Relaxed structures from a DFT study of In on Si's site at the extrinsic stacking fault on (111) in SiC (F-43m)

They can include metastable forms and reference structures, such as a clean host or a free molecule. Learned potentials proposed many of the starting structures, and made any amorphous part.

A guest at one site (C120InSi119, charge -1), relaxed in r2SCAN:
240
Lattice="9.2414 -5.3355 0 0 10.671 0 0 0 25.1666" pbc="T T T"
C 3.081 -0.221 1.797
C 1.349 2.778 1.796
C 4.812 2.778 1.796
C 7.666 -2.657 1.876
C 0.009 0.005 1.877
C 6.152 0.005 1.878
C 9.214 0.026 1.876
C 7.737 2.679 1.876
C 3.081 5.325 1.878
C 6.188 5.361 1.876
C 1.532 7.967 1.876
C 4.629 7.967 1.876
Si 6.161 -3.557 2.502
Si 9.21 -3.536 2.491
Si 4.619 -0.926 2.491
Si 7.69 -0.882 2.501
In 3.081 1.779 2.509
Si 6.192 1.799 2.491
Si 1.507 4.463 2.491
Si 4.654 4.463 2.491
Si 7.713 4.453 2.501
Si 0 7.114 2.502
Si 3.081 7.101 2.501
Si 1.543 9.745 2.491
C 6.161 -3.557 4.399
C 1.541 -0.888 4.396
C 4.62 -0.888 4.396
C 7.7 -0.888 4.396
C 0.002 1.779 4.396
C 6.16 1.779 4.396
C 1.541 4.445 4.396
C 4.62 4.445 4.396
C 7.703 4.447 4.396
C 0 7.114 4.399
C 3.081 7.113 4.396
C 3.081 1.779 4.638
Si 7.704 -4.445 5.02
Si 3.081 -1.776 5.018
Si 6.159 -1.777 5.02
Si 7.699 0.89 5.02
Si 0.002 3.556 5.018
Si 6.159 3.556 5.018
Si 1.541 6.222 5.02
Si 4.62 6.222 5.02
Si 0.003 8.895 5.02
Si 1.538 0.888 5.063
Si 4.623 0.888 5.063
Si 3.081 3.56 5.063
C 3.081 -1.777 6.915
C 6.164 -1.779 6.917
C 7.703 0.887 6.917
C 0.002 3.556 6.916
C 6.16 3.556 6.916
C 9.239 3.557 6.917
C 1.542 6.228 6.917
C 4.62 6.228 6.917
C 7.7 6.223 6.917
C 1.521 0.878 6.954
C 4.641 0.878 6.954
C 3.081 3.58 6.954
Si 4.622 -2.665 7.537
Si 7.703 -2.67 7.537
Si 3.081 0 7.548
Si 1.541 2.668 7.548
Si 4.621 2.668 7.548
Si 7.7 2.666 7.537
Si 0.003 5.335 7.537
Si 6.159 5.335 7.537
Si 1.54 8.006 7.537
Si 6.17 -0.005 7.555
Si 3.081 5.346 7.555
Si 9.233 5.331 7.555
C 4.621 -2.666 9.431
C 7.703 -2.669 9.431
C 3.081 -0.002 9.439
C 6.169 -0.004 9.443
C 1.539 2.669 9.439
C 4.622 2.669 9.439
C 7.7 2.667 9.431
C 0.002 5.335 9.431
C 3.081 5.344 9.443
C 6.16 5.335 9.431
C 9.234 5.331 9.443
C 1.54 8.005 9.431
Si 6.161 -3.557 10.058
Si 9.24 -3.559 10.062
Si 4.623 -0.889 10.062
Si 7.706 -0.892 10.063
Si 3.081 1.779 10.062
Si 6.162 1.777 10.062
Si 1.541 4.448 10.062
Si 4.62 4.448 10.062
Si 7.697 4.444 10.063
Si 0 7.114 10.058
Si 3.081 7.119 10.063
Si 1.538 9.782 10.062
C 6.161 -3.557 11.954
C 1.54 -0.889 11.957
C 4.622 -0.889 11.957
C 7.704 -0.891 11.957
C 0 1.778 11.957
C 3.081 1.779 11.957
C 6.162 1.778 11.957
C 1.541 4.447 11.957
C 4.621 4.447 11.957
C 7.699 4.445 11.957
C 0 7.114 11.954
C 3.081 7.117 11.957
Si 4.621 -2.667 12.578
Si 7.702 -2.668 12.578
Si 3.081 0 12.577
Si 6.163 -0.001 12.577
Si 1.54 2.668 12.577
Si 4.621 2.668 12.577
Si 7.701 2.667 12.578
Si 0.001 5.336 12.578
Si 3.081 5.337 12.577
Si 6.16 5.336 12.578
Si 9.24 5.335 12.577
Si 1.54 8.004 12.578
C 4.621 -2.668 14.464
C 7.701 -2.668 14.464
C 0 0 14.464
C 3.081 0 14.463
C 6.162 0 14.464
C 1.54 2.668 14.463
C 4.621 2.668 14.463
C 7.702 2.668 14.464
C 0 5.336 14.464
C 3.081 5.336 14.464
C 6.161 5.336 14.464
C 1.54 8.003 14.464
Si 7.701 -4.446 15.096
Si 3.081 -1.778 15.095
Si 6.161 -1.779 15.096
Si 1.541 0.889 15.094
Si 4.621 0.889 15.094
Si 7.702 0.889 15.096
Si 0 3.557 15.095
Si 3.081 3.557 15.094
Si 6.161 3.557 15.095
Si 1.54 6.225 15.096
Si 4.621 6.225 15.096
Si 0 8.892 15.096
C 7.701 -4.446 16.985
C 3.081 -1.778 16.986
C 6.161 -1.778 16.985
C 1.541 0.89 16.984
C 4.62 0.89 16.984
C 7.701 0.889 16.985
C 0 3.557 16.986
C 3.081 3.557 16.984
C 6.161 3.557 16.986
C 1.54 6.225 16.985
C 4.621 6.225 16.985
C 0 8.893 16.985
Si 4.621 -2.668 17.613
Si 7.701 -2.668 17.613
Si 0.001 0.001 17.61
Si 3.081 0.001 17.612
Si 6.16 0.001 17.611
Si 1.541 2.668 17.612
Si 4.621 2.668 17.612
Si 7.702 2.668 17.613
Si 0 5.336 17.613
Si 3.081 5.335 17.61
Si 6.161 5.336 17.613
Si 1.54 8.003 17.613
C 4.621 -2.668 19.495
C 7.701 -2.667 19.495
C 0.003 0.001 19.49
C 3.081 0.001 19.494
C 6.159 0.001 19.49
C 1.541 2.668 19.494
C 4.621 2.668 19.494
C 7.702 2.668 19.495
C 0 5.336 19.495
C 3.081 5.333 19.49
C 6.162 5.336 19.495
C 1.541 8.003 19.495
Si 6.161 -3.557 20.128
Si 1.541 -0.888 20.125
Si 4.621 -0.889 20.125
Si 7.697 -0.887 20.122
Si 0.001 1.779 20.125
Si 3.081 1.779 20.127
Si 6.161 1.779 20.125
Si 1.541 4.446 20.125
Si 4.621 4.446 20.125
Si 7.706 4.449 20.122
Si 0 7.114 20.128
Si 3.081 7.109 20.122
C 6.161 -3.557 22.01
C 1.542 -0.889 22.005
C 4.619 -0.889 22.005
C 7.692 -0.884 21.999
C 0.001 1.78 22.005
C 3.081 1.779 22.008
C 6.16 1.78 22.005
C 1.539 4.445 22.005
C 4.622 4.445 22.005
C 7.71 4.452 21.999
C 0 7.114 22.01
C 3.081 7.104 21.999
Si 7.705 -4.443 22.641
Si 6.157 -1.776 22.641
Si 9.23 -1.772 22.627
Si 1.542 0.89 22.645
Si 4.62 0.89 22.645
Si 7.698 0.892 22.641
Si 3.081 3.556 22.645
Si 6.172 3.564 22.627
Si 1.54 6.22 22.641
Si 4.621 6.22 22.641
Si 0.004 8.895 22.641
Si 3.081 8.88 22.627
C 7.707 -4.44 24.523
C 6.153 -1.776 24.523
C 9.218 -1.764 24.491
C 1.543 0.891 24.525
C 4.619 0.891 24.525
C 7.696 0.895 24.523
C 3.081 3.554 24.525
C 6.185 3.571 24.491
C 1.538 6.217 24.523
C 4.623 6.217 24.523
C 0.008 8.895 24.523
C 3.081 8.865 24.491
Si 3.081 -0.037 25.141
Si 1.508 2.687 25.141
Si 4.653 2.687 25.141
Si 7.694 -2.66 25.155
Si 0.007 0.004 25.159
Si 6.154 0.004 25.159
Si 9.231 0.003 25.155
Si 7.709 2.676 25.155
Si 3.081 5.328 25.159
Si 6.171 5.338 25.155
Si 1.543 7.993 25.155
Si 4.618 7.993 25.155

A guest at one site (C120InSi119, charge -1), relaxed in r2SCAN:
240
Lattice="9.2414 -5.3355 0 0 10.671 0 0 0 25.1666" pbc="T T T"
C 4.62 -2.667 1.881
C 7.702 -2.669 1.88
C 3.079 0 1.88
C 6.161 0 1.884
C 1.54 2.667 1.88
C 4.622 2.669 1.881
C 7.702 2.669 1.88
C 0 5.334 1.881
C 3.081 5.336 1.884
C 6.162 5.336 1.88
C 1.54 8.005 1.88
C 0 0 2.123
Si 6.163 -3.558 2.502
Si 1.543 -0.89 2.547
Si 4.618 -0.888 2.504
Si 7.702 -0.892 2.504
Si 0 1.781 2.547
Si 3.079 1.778 2.502
Si 6.163 1.781 2.504
Si 1.54 4.444 2.504
Si 4.623 4.448 2.504
Si 7.699 4.445 2.547
Si 0 7.117 2.502
Si 3.078 7.116 2.504
C 6.162 -3.558 4.4
C 1.56 -0.901 4.438
C 4.623 -0.891 4.401
C 7.702 -0.886 4.401
C 0 1.802 4.438
C 3.079 1.778 4.4
C 6.158 1.778 4.401
C 1.539 4.449 4.401
C 4.619 4.444 4.401
C 7.681 4.435 4.438
C 0 7.116 4.4
C 3.083 7.114 4.401
Si 7.701 -4.446 5.033
Si 3.089 -1.783 5.04
Si 6.163 -1.779 5.021
Si 1.54 0.889 5.033
Si 4.619 0.888 5.021
Si 7.7 0.892 5.021
Si 0 3.567 5.04
Si 3.078 3.557 5.021
Si 6.152 3.552 5.04
Si 1.541 6.227 5.021
Si 4.622 6.223 5.021
Si 0 8.893 5.033
C 7.7 -4.445 6.925
C 3.088 -1.783 6.929
C 6.163 -1.779 6.916
C 1.542 0.89 6.925
C 4.619 0.888 6.916
C 7.701 0.891 6.916
C 0 3.566 6.929
C 3.079 3.557 6.916
C 6.153 3.553 6.929
C 1.541 6.227 6.916
C 4.622 6.224 6.916
C 0 8.891 6.925
Si 4.625 -2.67 7.544
Si 7.702 -2.666 7.543
Si 0 0 7.543
Si 3.082 -0.001 7.543
Si 6.161 0 7.538
Si 1.539 2.67 7.543
Si 4.616 2.665 7.544
Si 7.699 2.668 7.543
Si 0 5.341 7.544
Si 3.081 5.336 7.538
Si 6.16 5.334 7.543
Si 1.542 8.003 7.543
C 4.624 -2.669 9.432
C 7.701 -2.667 9.432
C 0 0 9.432
C 3.081 0 9.432
C 6.161 0 9.428
C 1.54 2.669 9.432
C 4.618 2.666 9.432
C 7.7 2.668 9.432
C 0 5.339 9.432
C 3.08 5.336 9.428
C 6.16 5.335 9.432
C 1.541 8.003 9.432
Si 6.162 -3.557 10.061
Si 1.541 -0.889 10.06
Si 4.622 -0.89 10.059
Si 7.701 -0.888 10.059
Si 0 1.779 10.06
Si 3.079 1.778 10.061
Si 6.16 1.778 10.059
Si 1.54 4.448 10.059
Si 4.62 4.446 10.059
Si 7.701 4.446 10.06
Si 0 7.116 10.061
Si 3.082 7.114 10.059
C 6.161 -3.557 11.953
C 1.54 -0.889 11.952
C 4.621 -0.889 11.952
C 7.701 -0.889 11.952
C 0 1.779 11.952
C 3.08 1.778 11.953
C 6.161 1.778 11.952
C 1.54 4.447 11.952
C 4.62 4.446 11.952
C 7.701 4.446 11.952
C 0 7.115 11.953
C 3.081 7.114 11.952
Si 4.621 -2.668 12.576
Si 7.701 -2.667 12.576
Si 0 0 12.576
Si 3.081 0 12.576
Si 6.161 0 12.576
Si 1.54 2.668 12.576
Si 4.62 2.668 12.576
Si 7.701 2.668 12.576
Si 0 5.336 12.576
Si 3.081 5.336 12.576
Si 6.161 5.336 12.576
Si 1.54 8.003 12.576
C 4.621 -2.667 14.46
C 7.701 -2.668 14.459
C 0 0 14.459
C 3.081 0.001 14.459
C 6.161 0 14.46
C 1.541 2.668 14.459
C 4.621 2.668 14.46
C 7.702 2.668 14.459
C 0 5.336 14.46
C 3.081 5.336 14.46
C 6.161 5.336 14.459
C 1.54 8.003 14.459
Si 7.701 -4.446 15.094
Si 3.08 -1.778 15.092
Si 6.161 -1.778 15.094
Si 1.54 0.889 15.094
Si 4.621 0.889 15.094
Si 7.701 0.889 15.094
Si 0 3.556 15.092
Si 3.081 3.557 15.094
Si 6.162 3.558 15.092
Si 1.541 6.225 15.094
Si 4.621 6.225 15.094
Si 0 8.893 15.094
C 7.702 -4.446 16.981
C 3.078 -1.777 16.978
C 6.161 -1.778 16.982
C 1.54 0.889 16.981
C 4.621 0.89 16.982
C 7.701 0.889 16.982
C 0 3.555 16.978
C 3.081 3.557 16.982
C 6.163 3.559 16.978
C 1.54 6.224 16.982
C 4.62 6.225 16.982
C 0 8.893 16.981
Si 4.617 -2.665 17.607
Si 7.702 -2.668 17.61
Si 0 0 17.613
Si 3.08 0 17.61
Si 6.161 0 17.613
Si 1.54 2.668 17.61
Si 4.625 2.67 17.607
Si 7.702 2.669 17.61
Si 0 5.331 17.607
Si 3.081 5.336 17.613
Si 6.162 5.336 17.61
Si 1.54 8.004 17.61
C 4.612 -2.662 19.483
C 7.7 -2.669 19.49
C 0 0 19.493
C 3.08 0.002 19.49
C 6.161 0 19.495
C 1.541 2.666 19.49
C 4.63 2.673 19.483
C 7.703 2.668 19.49
C 0 5.326 19.483
C 3.081 5.336 19.495
C 6.162 5.338 19.49
C 1.538 8.003 19.49
Si 6.15 -3.55 20.112
Si 1.539 -0.888 20.13
Si 4.617 -0.886 20.126
Si 7.701 -0.894 20.126
Si 0 1.778 20.13
Si 3.092 1.785 20.112
Si 6.165 1.781 20.126
Si 1.541 4.442 20.126
Si 4.625 4.449 20.126
Si 7.702 4.447 20.13
Si 0 7.101 20.112
Si 3.077 7.116 20.126
C 6.137 -3.543 21.976
C 1.538 -0.888 22.01
C 4.615 -0.883 22.008
C 7.699 -0.897 22.008
C 0 1.776 22.01
C 3.105 1.793 21.976
C 6.169 1.781 22.008
C 1.543 4.439 22.008
C 7.704 4.448 22.01
C 4.627 4.452 22.008
C 0 7.087 21.976
C 3.073 7.116 22.008
Si 7.669 -4.427 22.626
Si 3.074 -1.774 22.644
Si 6.151 -1.776 22.639
Si 1.573 0.908 22.626
Si 4.628 0.897 22.639
Si 7.704 0.88 22.639
Si 0 3.549 22.644
Si 3.091 3.56 22.639
Si 6.168 3.561 22.644
Si 1.537 6.215 22.639
Si 4.614 6.233 22.639
Si 0 8.856 22.626
C 7.51 -4.335 24.448
C 1.732 1 24.448
C 0 8.672 24.448
C 3.071 -1.773 24.529
C 6.134 -1.753 24.528
C 4.656 0.9 24.528
C 7.693 0.853 24.528
C 0 3.547 24.529
C 3.108 3.583 24.528
C 6.17 3.563 24.529
C 1.549 6.189 24.528
C 4.585 6.236 24.528
Si 7.668 -2.651 25.143
Si 3.112 0.021 25.143
Si 7.703 2.631 25.143
Si 1.574 2.685 25.143
Si 6.13 5.356 25.143
Si 1.538 7.966 25.143
Si 4.609 -2.661 25.152
In 0 0 25.16
Si 6.161 0 25.154
Si 4.633 2.675 25.152
Si 0 5.322 25.152
Si 3.081 5.336 25.153
